Relaxed structures from a DFT study of the aqueous cleavage of the Nb-O bond of NbO(OH)2-ONbO(OH)2 (a cluster model of Nb2O5) by OH⁻; 3 further explicit waters, hydrolysis

They can include metastable forms and fragments. Learned potentials proposed many of the starting structures.

The reactants' complex (11 H, 2 Nb and 11 O atoms, charge -1, singlet), relaxed in B3LYP-D4 in a continuum of water:
24
pbc="F F F"
O 3.035 1.386 0.24
Nb 1.822 0.14 0.392
O 0.6 1.162 2.008
O 2.539 -0.79 1.987
O 0.328 0.854 -0.633
Nb -1.579 1.175 -0.787
O -1.791 2.04 -2.295
O -3.445 1.047 -0.138
O -1.668 -0.842 -1.118
O 0.352 -1.933 -2.697
O -1.245 2.486 0.742
O 0.131 -1.593 0.731
O 2.437 -1.132 -0.991
H -0.109 1.787 1.653
H 1.969 -1.381 2.5
H -3.662 0.61 0.7
H 0.433 -2.511 0.668
H 1.057 1.591 2.747
H -0.594 -1.487 0.059
H -2.028 2.818 1.205
H 1.121 -1.684 -2.138
H -2.552 -1.236 -1.166
H -0.414 -1.559 -2.207
H 3.263 -0.946 -1.461

The products' complex (11 H, 2 Nb and 11 O atoms, charge -1, singlet), relaxed in B3LYP-D4 in a continuum of water:
24
pbc="F F F"
O -1.316 -0.902 2.043
Nb -0.808 -2.187 0.91
O -1.75 -3.863 1.25
O 1.096 -2.45 1.071
O -1.173 -1.61 -0.76
Nb 1.858 0.77 -1.017
O 3.171 1.498 -1.905
O 2.766 -0.518 0.207
O 1.076 -0.692 -1.998
O -1.193 1.665 1.413
O 1.342 1.971 0.406
O -1.99 0.941 -1.162
O 0.237 1.881 -2.144
H -2.22 -4.015 2.085
H 1.754 -1.759 0.784
H 3.37 -0.174 0.883
H 0.241 -1.085 -1.625
H -1.576 2.228 2.102
H 0.45 1.899 0.831
H -1.266 0.723 1.742
H -1.882 1.312 -0.258
H -1.751 -0.018 -1.046
H -0.672 1.547 -1.836
H 0.235 2.837 -1.975
